Relaxed structures from a DFT study of S substituting for Al at the metastable form of the coincidence interface of Al-terminated θ-CuAl2(001) with N-terminated WC-type TaN(0001)

They can include metastable forms and reference structures, such as a clean host or a free molecule. Learned potentials proposed many of the starting structures, and made any amorphous part.

A slab (Al70Cu35N60Ta45), relaxed in r2SCAN with the first 48 atoms held:
210
Lattice="6.0007 6.0007 0 -12.0015 6.0007 0 0 0 35.68" pbc="T T F"
Ta 0.406 1.334 13.439
Ta 2.379 3.336 13.401
Ta -6.038 5.78 13.444
Ta -8.828 6.54 13.379
Ta -4.007 7.711 13.428
Ta -4.772 10.523 13.443
Ta -2.414 2.139 13.466
Ta -5.202 2.934 13.484
Ta -0.398 4.147 13.478
Ta -3.206 4.921 13.535
Ta 4.409 5.306 13.467
Ta 1.585 6.112 13.48
Ta -1.187 6.921 13.515
Ta -6.847 8.548 13.485
Ta -2.041 9.744 13.464
N 0.813 2.938 14.83
N -1.954 3.702 14.824
N -4.922 4.561 14.791
N -7.68 5.395 14.809
N 0.007 5.747 14.82
N -10.389 6.131 14.807
N -2.795 6.582 14.825
N -5.625 7.399 14.766
N 2.019 7.687 14.844
N -8.499 8.133 14.788
N -3.623 9.255 14.849
N -1.195 0.928 14.883
N 2.797 4.888 14.87
N -6.329 10.164 14.871
N -0.79 8.56 15.039
Al -6.528 4.344 15.823
Al -5.279 8.895 15.844
Al -0.747 2.615 15.869
Al 3.145 6.457 15.865
Al -8.827 6.557 15.943
Al -2.45 8.074 15.897
Al -5.905 11.74 15.856
Al 2.391 3.307 15.981
Cu -4.434 6.116 15.994
Al 0.831 8.003 16.276
Cu -2.296 4.646 16.617
Al 0.194 5.395 16.667
Al -6.345 6.666 17.546
Al -4.558 4.31 17.619
Cu -1.106 0.701 17.705
Cu -2.805 2.608 17.842
Cu -3.472 9.281 17.811
Cu -8.476 8.254 17.87
N -1.285 1.008 6.515
N 0.716 3.008 6.51
N -2.081 3.806 6.535
N -4.876 4.602 6.535
N 2.718 5.01 6.513
N -7.678 5.402 6.508
N -0.08 5.806 6.534
N -10.484 6.207 6.499
N -2.877 6.602 6.536
N -5.68 7.405 6.513
N 1.92 7.806 6.534
N -8.482 8.209 6.498
N -0.877 8.601 6.533
N -3.679 9.405 6.512
N -6.485 10.209 6.506
Ta 0.368 1.355 7.564
Ta -2.43 2.154 7.592
Ta -5.227 2.951 7.6
Ta 2.369 3.357 7.561
Ta -0.429 4.154 7.589
Ta -3.226 4.951 7.605
Ta 4.369 5.357 7.573
Ta -6.029 5.753 7.578
Ta 1.571 6.155 7.591
Ta -8.831 6.555 7.553
Ta -1.226 6.951 7.603
Ta -4.029 7.754 7.579
Ta -6.83 8.556 7.566
Ta -2.028 9.753 7.578
Ta -4.831 10.555 7.564
N -1.212 0.933 9.141
N 0.786 2.936 9.135
N 2.791 4.938 9.14
N -7.603 5.324 9.136
N -10.412 6.129 9.124
N -5.606 7.33 9.14
N -8.407 8.135 9.124
N -3.603 9.326 9.14
N -6.409 10.132 9.134
N -2.01 3.733 9.162
N -4.803 4.528 9.163
N -0.008 5.734 9.161
N -2.801 6.525 9.165
N 1.991 7.733 9.161
N -0.803 8.526 9.162
Ta 0.388 1.331 10.541
Ta 2.391 3.334 10.535
Ta -8.81 6.53 10.525
Ta -6.809 8.534 10.547
Ta -4.809 10.529 10.542
Ta -2.409 2.132 10.571
Ta -5.208 2.931 10.581
Ta -0.411 4.133 10.568
Ta -3.208 4.929 10.588
Ta 4.394 5.333 10.554
Ta -6.007 5.731 10.555
Ta 1.593 6.134 10.569
Ta -1.205 6.93 10.585
Ta -4.005 7.725 10.554
Ta -2.004 9.727 10.557
N -1.21 0.93 11.993
N 0.785 2.931 11.978
N -2.016 3.737 12.025
N -4.814 4.538 12.026
N 2.799 4.939 11.992
N -7.615 5.333 11.98
N -0.01 5.74 12.019
N -10.423 6.135 11.968
N -2.799 6.519 12.026
N -5.626 7.348 11.982
N 1.987 7.739 12.018
N -8.414 8.142 11.964
N -0.809 8.538 12.023
N -3.607 9.33 11.986
N -6.409 10.135 11.997
Cu 1.271 1.351 17.717
Cu 2.12 6.45 18.102
Cu -0.428 3.437 18.165
Cu -6.976 3.917 18.22
Cu -3.814 6.728 18.231
Cu -6.103 9.148 18.184
Al -8.834 5.576 18.482
Al 3.84 4.672 18.892
Al -2.375 4.782 19.223
Al -1.717 7.697 19.21
Al -5.539 11.487 19.309
Al 1.69 3.023 19.605
Al 0.249 5.718 19.559
Al -4.439 2.545 19.74
Al -1.554 1.511 19.815
Al -5.607 5.473 19.811
Al -7.336 7.48 19.89
Al -4.406 8.618 19.912
Cu -9.624 6.679 20.503
Cu -0.58 3.623 20.622
Cu 2.398 6.357 20.647
Cu -6.561 3.389 20.699
Cu -3.532 6.441 20.712
Cu -6.528 9.61 20.677
Al 0.383 1.503 21.803
Al -7.634 5.456 21.813
Al 4.443 5.538 21.879
Al -1.532 5.583 21.91
Al -2.574 8.51 21.928
Al -4.473 10.485 21.888
Al -2.708 2.534 21.96
Al -4.549 4.401 22.037
Al 1.428 4.48 22.022
Al -5.657 7.383 21.99
Al 0.385 7.434 22.01
Al -8.671 8.645 21.983
Cu -0.619 3.522 23.009
Cu -9.582 6.483 23.02
Cu -3.557 6.482 23.128
Cu -6.639 3.513 23.168
Cu 2.395 6.433 23.21
Cu -6.578 9.529 23.155
Al -5.678 11.665 24.023
Al -1.607 1.554 24.135
Al -7.547 7.382 24.099
Al -4.515 8.591 24.104
Al -2.666 4.409 24.232
Al 1.402 2.381 24.253
Al 3.395 4.336 24.349
Al 0.24 5.582 24.279
Al -4.637 2.522 24.389
Al -8.611 4.581 24.39
Al -5.601 5.515 24.354
Al -1.676 7.58 24.415
Cu -0.512 3.501 25.424
Cu -3.684 6.623 25.594
Cu -6.63 3.53 25.685
Al 2.412 6.473 25.805
Cu -0.211 1.038 26.049
Cu -5.897 7.639 26.087
Cu 0.059 7.23 26.235
Cu -2.643 2.683 26.268
Al -9.977 6.069 26.318
Al -6.395 10.36 26.286
Al -1.737 5.404 26.534
Al -8.222 8.188 26.519
Al -3.871 9.241 26.548
Al -4.409 4.421 26.673
Cu 1.467 2.68 26.779
Al -7.218 5.584 26.811
Cu 3.233 4.514 26.942
Cu 0.739 5.008 26.913
Cu -2.068 7.801 27.276
Al 4.24 6.622 27.924
Al -0.814 3.298 27.99
Al -4.332 6.832 28.073
Al -0.116 9.022 28.189
Al -6.429 8.462 28.506
Al 0.706 1.228 28.666
Al -3.554 2.505 28.657
Al -0.488 6.263 28.775
Al -8.738 6.434 28.84
Al -2.48 9.775 28.846
Al -4.932 10.663 28.755
Al 2.82 3.061 29.016
Al 2.06 5.596 28.964
Al -2.776 4.979 29.169

A slab (Al69Cu35N60STa45), relaxed in r2SCAN with the first 48 atoms held:
210
Lattice="6.0007 6.0007 0 -12.0015 6.0007 0 0 0 35.68" pbc="T T F"
Ta 0.406 1.334 13.439
Ta 2.379 3.336 13.401
Ta -6.038 5.78 13.444
Ta -8.828 6.54 13.379
Ta -4.007 7.711 13.428
Ta -4.772 10.523 13.443
Ta -2.414 2.139 13.466
Ta -5.202 2.934 13.484
Ta -0.398 4.147 13.478
Ta -3.206 4.921 13.535
Ta 4.409 5.306 13.467
Ta 1.585 6.112 13.48
Ta -1.187 6.921 13.515
Ta -6.847 8.548 13.485
Ta -2.041 9.744 13.464
N 0.813 2.938 14.83
N -1.954 3.702 14.824
N -4.922 4.561 14.791
N -7.68 5.395 14.809
N 0.007 5.747 14.82
N -10.389 6.131 14.807
N -2.795 6.582 14.825
N -5.625 7.399 14.766
N 2.019 7.687 14.844
N -8.499 8.133 14.788
N -3.623 9.255 14.849
N -1.195 0.928 14.883
N 2.797 4.888 14.87
N -6.329 10.164 14.871
N -0.79 8.56 15.039
Al -6.528 4.344 15.823
Al -5.279 8.895 15.844
Al -0.747 2.615 15.869
Al 3.145 6.457 15.865
Al -8.827 6.557 15.943
Al -2.45 8.074 15.897
Al -5.905 11.74 15.856
Al 2.391 3.307 15.981
Cu -4.434 6.116 15.994
Al 0.831 8.003 16.276
Cu -2.296 4.646 16.617
Al 0.194 5.395 16.667
Al -6.345 6.666 17.546
Al -4.558 4.31 17.619
Cu -1.106 0.701 17.705
Cu -2.805 2.608 17.842
Cu -3.472 9.281 17.811
Cu -8.476 8.254 17.87
N -1.285 1.008 6.515
N 0.716 3.008 6.51
N -2.081 3.806 6.535
N -4.876 4.602 6.535
N 2.718 5.01 6.513
N -7.678 5.402 6.508
N -0.08 5.806 6.534
N -10.485 6.207 6.499
N -2.877 6.602 6.536
N -5.68 7.404 6.513
N 1.92 7.806 6.534
N -8.482 8.209 6.498
N -0.876 8.601 6.533
N -3.679 9.405 6.512
N -6.485 10.209 6.506
Ta 0.368 1.355 7.564
Ta -2.43 2.154 7.592
Ta -5.227 2.951 7.6
Ta 2.369 3.357 7.561
Ta -0.429 4.154 7.589
Ta -3.226 4.951 7.605
Ta 4.369 5.357 7.573
Ta -6.029 5.753 7.578
Ta 1.571 6.155 7.591
Ta -8.831 6.555 7.553
Ta -1.226 6.951 7.603
Ta -4.029 7.754 7.579
Ta -6.83 8.556 7.566
Ta -2.028 9.753 7.578
Ta -4.831 10.555 7.564
N -1.212 0.933 9.141
N 0.786 2.935 9.135
N 2.791 4.938 9.14
N -7.603 5.324 9.136
N -10.412 6.129 9.124
N -5.606 7.33 9.14
N -8.407 8.135 9.124
N -3.603 9.326 9.14
N -6.409 10.132 9.134
N -2.01 3.733 9.162
N -4.803 4.528 9.163
N -0.008 5.734 9.161
N -2.801 6.525 9.165
N 1.991 7.733 9.161
N -0.803 8.526 9.162
Ta 0.388 1.331 10.541
Ta 2.391 3.334 10.535
Ta -8.81 6.53 10.525
Ta -6.809 8.534 10.547
Ta -4.809 10.529 10.542
Ta -2.409 2.132 10.57
Ta -5.208 2.931 10.581
Ta -0.41 4.133 10.568
Ta -3.208 4.929 10.588
Ta 4.394 5.333 10.554
Ta -6.007 5.731 10.555
Ta 1.593 6.134 10.569
Ta -1.205 6.93 10.585
Ta -4.005 7.725 10.554
Ta -2.004 9.727 10.557
N -1.21 0.93 11.993
N 0.785 2.931 11.978
N -2.016 3.737 12.025
N -4.814 4.538 12.026
N 2.799 4.939 11.992
N -7.615 5.332 11.98
N -0.01 5.74 12.019
N -10.423 6.135 11.968
N -2.799 6.518 12.026
N -5.626 7.348 11.982
N 1.987 7.739 12.018
N -8.414 8.142 11.964
N -0.809 8.538 12.023
N -3.607 9.33 11.986
N -6.409 10.135 11.997
Cu 1.278 1.35 17.742
Cu 2.122 6.44 18.108
Cu -0.432 3.436 18.17
Cu -6.972 3.904 18.211
Cu -3.826 6.724 18.233
Cu -6.095 9.13 18.185
Al -8.817 5.572 18.482
Al 3.852 4.664 18.859
Al -2.384 4.766 19.239
Al -1.724 7.689 19.185
Al -5.52 11.458 19.257
Al 1.689 3.064 19.598
Al 0.229 5.707 19.556
Al -4.418 2.53 19.748
Al -1.566 1.495 19.818
Al -5.608 5.474 19.804
Al -7.331 7.477 19.888
Al -4.381 8.63 19.916
Cu -9.642 6.69 20.485
Cu -0.58 3.597 20.645
Cu -6.557 3.369 20.673
Cu 2.384 6.328 20.661
Cu -3.526 6.441 20.708
Cu -6.526 9.615 20.65
Al 0.376 1.5 21.843
Al -7.653 5.457 21.765
Al -1.541 5.548 21.927
Al 4.451 5.532 21.883
Al -2.592 8.517 21.945
Al -8.683 8.654 21.944
Al -4.505 10.504 21.881
Al -2.689 2.513 21.978
Al -4.526 4.396 22.003
Al 1.408 4.466 22.047
Al -5.628 7.391 21.982
Al 0.357 7.411 22.006
Cu -9.637 6.504 23.02
Cu -6.636 3.508 23.115
Cu -0.601 3.492 23.063
Cu -3.556 6.5 23.139
Cu -6.565 9.516 23.107
Cu 2.377 6.436 23.193
Al -7.576 7.379 24.021
Al -5.691 11.591 24.145
Al -1.548 1.502 24.152
Al -2.665 4.399 24.169
Al -8.676 4.556 24.207
Al -5.634 5.571 24.235
Al -4.545 8.588 24.19
Al 1.441 2.416 24.322
Al -4.656 2.564 24.301
Al 3.46 4.354 24.317
Al 0.22 5.512 24.36
Al -1.6 7.494 24.399
Cu -0.532 3.394 25.519
Cu -6.767 3.552 25.603
Al 2.437 6.473 25.649
Cu -3.65 6.672 25.668
Cu -5.976 7.592 26.001
Cu -2.831 2.814 26.284
Al -10.151 6.129 26.327
Al -8.425 8.369 26.291
Cu -0.751 0.802 26.424
Al -6.229 10.091 26.384
Al -1.824 5.178 26.54
Al -7.453 5.733 26.47
Al -3.248 9.188 26.489
Al -4.736 4.638 26.599
Cu 0.874 8.049 26.745
Cu 1.264 2.627 26.974
Cu 3.191 4.666 27.008
Cu 0.621 5.365 27.078
Cu -1.512 7.503 27.163
Al -0.926 3.054 28.064
Al -6.841 3.695 28.236
Al -3.612 6.527 28.226
Al 2.988 6.944 28.224
Al -6.711 7.911 28.358
Al -3.557 3.627 28.748
Al -4.64 10.012 28.655
Al 0.661 0.839 28.751
Al -8.731 5.867 28.774
Al 4.775 4.872 28.872
Al -9.156 8.768 28.912
Al -1.265 5.498 29.143
Al 0.434 7.46 29.117
S -4.854 7.82 29.685

A slab (Al70Cu35N60Ta45), relaxed in r2SCAN with the first 48 atoms held:
210
Lattice="6.0007 6.0007 0 -12.0015 6.0007 0 0 0 35.68" pbc="T T F"
Ta 0.406 1.334 13.439
Ta 2.379 3.336 13.401
Ta -6.038 5.78 13.444
Ta -8.828 6.54 13.379
Ta -4.007 7.711 13.428
Ta -4.772 10.523 13.443
Ta -2.414 2.139 13.466
Ta -5.202 2.934 13.484
Ta -0.398 4.147 13.478
Ta -3.206 4.921 13.535
Ta 4.409 5.306 13.467
Ta 1.585 6.112 13.48
Ta -1.187 6.921 13.515
Ta -6.847 8.548 13.485
Ta -2.041 9.744 13.464
N 0.813 2.938 14.83
N -1.954 3.702 14.824
N -4.922 4.561 14.791
N -7.68 5.395 14.809
N 0.007 5.747 14.82
N -10.389 6.131 14.807
N -2.795 6.582 14.825
N -5.625 7.399 14.766
N 2.019 7.687 14.844
N -8.499 8.133 14.788
N -3.623 9.255 14.849
N -1.195 0.928 14.883
N 2.797 4.888 14.87
N -6.329 10.164 14.871
N -0.79 8.56 15.039
Al -6.528 4.344 15.823
Al -5.279 8.895 15.844
Al -0.747 2.615 15.869
Al 3.145 6.457 15.865
Al -8.827 6.557 15.943
Al -2.45 8.074 15.897
Al -5.905 11.74 15.856
Al 2.391 3.307 15.981
Cu -4.434 6.116 15.994
Al 0.831 8.003 16.276
Cu -2.296 4.646 16.617
Al 0.194 5.395 16.667
Al -6.345 6.666 17.546
Al -4.558 4.31 17.619
Cu -1.106 0.701 17.705
Cu -2.805 2.608 17.842
Cu -3.472 9.281 17.811
Cu -8.476 8.254 17.87
N -1.285 1.008 6.515
N 0.716 3.008 6.51
N -2.081 3.806 6.535
N -4.876 4.602 6.535
N 2.718 5.01 6.513
N -7.678 5.402 6.508
N -0.08 5.806 6.534
N -10.485 6.207 6.499
N -2.877 6.602 6.536
N -5.68 7.404 6.512
N 1.92 7.806 6.534
N -8.482 8.209 6.498
N -0.876 8.601 6.533
N -3.679 9.405 6.512
N -6.485 10.209 6.506
Ta 0.368 1.355 7.564
Ta -2.43 2.154 7.592
Ta -5.227 2.951 7.6
Ta 2.369 3.357 7.561
Ta -0.429 4.154 7.59
Ta -3.226 4.951 7.605
Ta 4.369 5.357 7.573
Ta -6.029 5.753 7.578
Ta 1.572 6.155 7.591
Ta -8.831 6.555 7.553
Ta -1.226 6.951 7.603
Ta -4.029 7.754 7.579
Ta -6.83 8.556 7.566
Ta -2.028 9.753 7.578
Ta -4.831 10.555 7.564
N -1.212 0.933 9.141
N 0.786 2.935 9.135
N 2.791 4.938 9.14
N -7.603 5.324 9.136
N -10.412 6.129 9.124
N -5.606 7.33 9.14
N -8.407 8.135 9.124
N -3.603 9.326 9.14
N -6.409 10.132 9.134
N -2.01 3.733 9.162
N -4.803 4.528 9.163
N -0.008 5.734 9.161
N -2.801 6.525 9.165
N 1.991 7.733 9.161
N -0.803 8.526 9.162
Ta 0.388 1.331 10.541
Ta 2.391 3.334 10.535
Ta -8.81 6.53 10.525
Ta -6.809 8.534 10.547
Ta -4.809 10.529 10.542
Ta -2.409 2.132 10.571
Ta -5.208 2.931 10.581
Ta -0.41 4.133 10.568
Ta -3.208 4.929 10.589
Ta 4.394 5.333 10.554
Ta -6.007 5.731 10.555
Ta 1.593 6.134 10.569
Ta -1.205 6.93 10.585
Ta -4.005 7.725 10.554
Ta -2.004 9.727 10.557
N -1.21 0.93 11.993
N 0.785 2.931 11.978
N -2.016 3.737 12.025
N -4.814 4.538 12.026
N 2.799 4.939 11.992
N -7.615 5.332 11.98
N -0.01 5.74 12.019
N -10.423 6.135 11.968
N -2.799 6.519 12.025
N -5.626 7.348 11.982
N 1.987 7.739 12.018
N -8.414 8.142 11.964
N -0.809 8.538 12.023
N -3.607 9.33 11.986
N -6.409 10.135 11.997
Cu 1.268 1.34 17.701
Cu 2.092 6.458 18.078
Cu -0.429 3.43 18.176
Cu -6.974 3.903 18.232
Cu -3.801 6.721 18.231
Cu -6.109 9.139 18.185
Al -8.845 5.577 18.506
Al 3.806 4.668 18.849
Al -2.375 4.764 19.241
Al -1.724 7.696 19.253
Al -5.543 11.475 19.31
Al 0.258 5.679 19.549
Al 1.678 2.945 19.621
Al -4.465 2.572 19.729
Al -1.519 1.522 19.814
Al -5.607 5.459 19.823
Al -7.373 7.437 19.903
Al -4.409 8.605 19.915
Cu 2.399 6.395 20.591
Cu -9.639 6.611 20.602
Cu -6.557 9.582 20.633
Cu -6.574 3.386 20.73
Cu -0.566 3.605 20.652
Cu -3.523 6.433 20.717
Al 4.423 5.516 21.797
Al 0.371 1.469 21.88
Al -2.685 2.563 21.94
Al -7.655 5.452 21.863
Al -1.504 5.578 21.927
Al -4.514 10.483 21.903
Al -4.556 4.391 22.047
Al 1.446 4.502 21.964
Al -5.671 7.347 21.98
Al 0.399 7.427 22.003
Al -2.581 8.507 21.966
Al -8.728 8.571 22
Cu -0.577 3.517 23.058
Cu -3.553 6.485 23.133
Cu 2.429 6.473 23.136
Cu -6.629 9.469 23.061
Cu -6.595 3.454 23.221
Cu -9.666 6.448 23.208
Al -1.576 1.577 24.108
Al -4.608 8.563 24.114
Al -5.867 11.537 24.065
Al -8.591 4.432 24.248
Al -2.656 4.405 24.182
Al -7.643 7.465 24.225
Al 1.483 2.479 24.337
Al 3.418 4.405 24.254
Al 0.425 5.427 24.307
Al -5.677 5.571 24.3
Al -4.618 2.469 24.415
Al -1.568 7.425 24.442
Cu -0.408 3.356 25.564
Cu -3.711 6.619 25.59
Cu -6.696 3.43 25.829
Al 2.646 6.526 25.84
Al -10 6.085 25.875
Cu -5.962 7.684 26.108
Cu -0.694 0.703 26.188
Cu -2.659 2.885 26.223
Cu 0.239 6.96 26.232
Cu 1.772 4.246 26.277
Al -3.59 9.164 26.444
Al -4.565 4.464 26.536
Al -1.728 5.297 26.511
Al -7.401 5.687 26.559
Al -6.066 10.186 26.578
Al -8.3 8.547 26.678
Cu 1.241 1.972 27.22
Cu -1.886 7.655 27.194
Cu 3.777 5.079 27.537
Al -0.44 3.547 28.114
Al -3.917 6.61 28.167
Al 1.357 5.939 28.319
Al 0.388 8.517 28.275
Al -2.342 1.462 28.357
Al 0.035 0.181 28.574
Al -9.11 6.491 28.561
Al -6.428 7.338 28.619
Al -1.906 9.834 28.58
Al -3.165 3.95 28.716
Al 2.278 3.454 28.914
Al -1.263 6.055 29.043
Al -4.513 9.951 28.959
Al -7.125 9.798 29.37

A slab (Al69Cu35N60STa45), relaxed in r2SCAN with the first 48 atoms held:
210
Lattice="6.0007 6.0007 0 -12.0015 6.0007 0 0 0 35.68" pbc="T T F"
Ta 0.406 1.334 13.439
Ta 2.379 3.336 13.401
Ta -6.038 5.78 13.444
Ta -8.828 6.54 13.379
Ta -4.007 7.711 13.428
Ta -4.772 10.523 13.443
Ta -2.414 2.139 13.466
Ta -5.202 2.934 13.484
Ta -0.398 4.147 13.478
Ta -3.206 4.921 13.535
Ta 4.409 5.306 13.467
Ta 1.585 6.112 13.48
Ta -1.187 6.921 13.515
Ta -6.847 8.548 13.485
Ta -2.041 9.744 13.464
N 0.813 2.938 14.83
N -1.954 3.702 14.824
N -4.922 4.561 14.791
N -7.68 5.395 14.809
N 0.007 5.747 14.82
N -10.389 6.131 14.807
N -2.795 6.582 14.825
N -5.625 7.399 14.766
N 2.019 7.687 14.844
N -8.499 8.133 14.788
N -3.623 9.255 14.849
N -1.195 0.928 14.883
N 2.797 4.888 14.87
N -6.329 10.164 14.871
N -0.79 8.56 15.039
Al -6.528 4.344 15.823
Al -5.279 8.895 15.844
Al -0.747 2.615 15.869
Al 3.145 6.457 15.865
Al -8.827 6.557 15.943
Al -2.45 8.074 15.897
Al -5.905 11.74 15.856
Al 2.391 3.307 15.981
Cu -4.434 6.116 15.994
Al 0.831 8.003 16.276
Cu -2.296 4.646 16.617
Al 0.194 5.395 16.667
Al -6.345 6.666 17.546
Al -4.558 4.31 17.619
Cu -1.106 0.701 17.705
Cu -2.805 2.608 17.842
Cu -3.472 9.281 17.811
Cu -8.476 8.254 17.87
N -1.285 1.008 6.515
N 0.716 3.008 6.51
N -2.081 3.806 6.535
N -4.876 4.602 6.535
N 2.718 5.01 6.513
N -7.678 5.402 6.508
N -0.08 5.806 6.534
N -10.485 6.207 6.499
N -2.877 6.602 6.536
N -5.68 7.405 6.513
N 1.92 7.806 6.534
N -8.482 8.209 6.498
N -0.877 8.601 6.533
N -3.679 9.405 6.512
N -6.485 10.209 6.506
Ta 0.368 1.355 7.565
Ta -2.43 2.154 7.592
Ta -5.227 2.951 7.6
Ta 2.369 3.357 7.561
Ta -0.429 4.154 7.59
Ta -3.226 4.951 7.605
Ta 4.369 5.357 7.573
Ta -6.029 5.753 7.578
Ta 1.571 6.155 7.591
Ta -8.831 6.555 7.553
Ta -1.227 6.951 7.603
Ta -4.029 7.754 7.579
Ta -6.83 8.556 7.566
Ta -2.028 9.753 7.578
Ta -4.831 10.555 7.564
N -1.212 0.933 9.141
N 0.786 2.935 9.135
N 2.791 4.938 9.14
N -7.603 5.324 9.136
N -10.412 6.129 9.124
N -5.606 7.33 9.14
N -8.407 8.135 9.125
N -3.603 9.326 9.14
N -6.409 10.132 9.134
N -2.01 3.733 9.162
N -4.803 4.528 9.163
N -0.008 5.734 9.161
N -2.801 6.525 9.165
N 1.991 7.733 9.161
N -0.803 8.526 9.162
Ta 0.388 1.331 10.542
Ta 2.391 3.334 10.535
Ta -8.81 6.53 10.525
Ta -6.809 8.534 10.547
Ta -4.809 10.529 10.542
Ta -2.409 2.132 10.571
Ta -5.208 2.931 10.581
Ta -0.411 4.133 10.568
Ta -3.208 4.929 10.588
Ta 4.394 5.333 10.555
Ta -6.007 5.731 10.555
Ta 1.593 6.134 10.57
Ta -1.205 6.93 10.585
Ta -4.005 7.725 10.554
Ta -2.004 9.727 10.557
N -1.21 0.93 11.993
N 0.785 2.931 11.978
N -2.016 3.737 12.025
N -4.814 4.538 12.026
N 2.799 4.939 11.992
N -7.615 5.332 11.98
N -0.01 5.74 12.019
N -10.423 6.135 11.968
N -2.799 6.519 12.026
N -5.626 7.349 11.982
N 1.987 7.739 12.019
N -8.414 8.142 11.964
N -0.809 8.538 12.023
N -3.607 9.33 11.986
N -6.409 10.135 11.997
Cu 1.282 1.321 17.723
Cu 2.133 6.446 18.116
Cu -0.428 3.426 18.175
Cu -6.986 3.913 18.215
Cu -3.811 6.724 18.239
Cu -6.101 9.147 18.198
Al -8.843 5.574 18.494
Al 3.832 4.656 18.861
Al -2.36 4.786 19.221
Al -1.702 7.678 19.199
Al -5.555 11.496 19.335
Al 1.682 3.01 19.6
Al 0.271 5.663 19.554
Al -1.584 1.52 19.819
Al -4.357 2.596 19.786
Al -5.586 5.463 19.805
Al -7.331 7.483 19.892
Al -4.399 8.615 19.915
Cu -9.626 6.685 20.524
Cu -6.536 3.36 20.667
Cu -0.59 3.591 20.661
Cu -3.519 6.438 20.721
Cu 2.385 6.376 20.669
Cu -6.534 9.6 20.698
Al -7.641 5.455 21.708
Al 0.378 1.507 21.823
Al -1.529 5.55 21.934
Al 4.417 5.523 21.856
Al -2.566 8.499 21.916
Al -4.469 10.51 21.853
Al -4.516 4.402 22.015
Al 1.42 4.476 22.003
Al -5.667 7.372 22.01
Al 0.386 7.402 21.99
Al -8.679 8.632 21.985
Al -2.672 2.514 22.056
Cu -6.6 3.483 23.112
Cu -0.637 3.484 23.107
Cu -9.605 6.526 23.103
Cu -3.58 6.489 23.131
Cu 2.426 6.487 23.233
Cu -6.58 9.501 23.168
Al -5.785 11.699 23.903
Al -8.614 4.438 24.031
Al 0.338 5.454 24.223
Al -7.581 7.435 24.185
Al -4.501 8.522 24.187
Al -4.64 2.594 24.273
Al 1.356 2.555 24.271
Al 3.386 4.433 24.334
Al -2.636 4.509 24.258
Al -5.701 5.542 24.284
Al -1.581 1.586 24.448
Al -1.555 7.43 24.367
Cu -3.709 6.577 25.543
Cu -6.723 3.536 25.577
Cu -0.682 3.591 25.713
Al -9.774 6.176 25.689
Al 2.322 6.532 25.806
Al -6.308 9.645 25.751
Cu -3.098 2.987 26.132
Cu -0.145 0.115 26.239
Cu 1.699 4.062 26.273
Cu -6.188 7.126 26.289
Al -3.151 9.66 26.496
Cu 0.019 5.877 26.624
Al -8.551 8.348 26.565
Al -4.926 4.764 26.848
Cu -1.798 7.648 26.884
Cu 3.892 4.962 27.085
Al -2.29 5.174 27.074
Cu 0.766 8.142 27.183
Al -1.596 1.58 27.53
Al 1.112 1.554 27.847
Al -4.157 7.487 27.834
Al -8.333 5.932 28.089
Al -5.219 10.457 28.075
Al -6.952 3.593 28.239
Al -0.065 3.941 28.316
Al 1.978 6.16 28.468
Al -6.793 8.341 28.613
Al -3.475 3.084 28.727
Al 2.666 3.567 28.842
Al -0.786 6.668 28.973
Al -5.831 5.895 29.225
S -10.235 5.976 29.485
Al -3.175 5.528 29.651
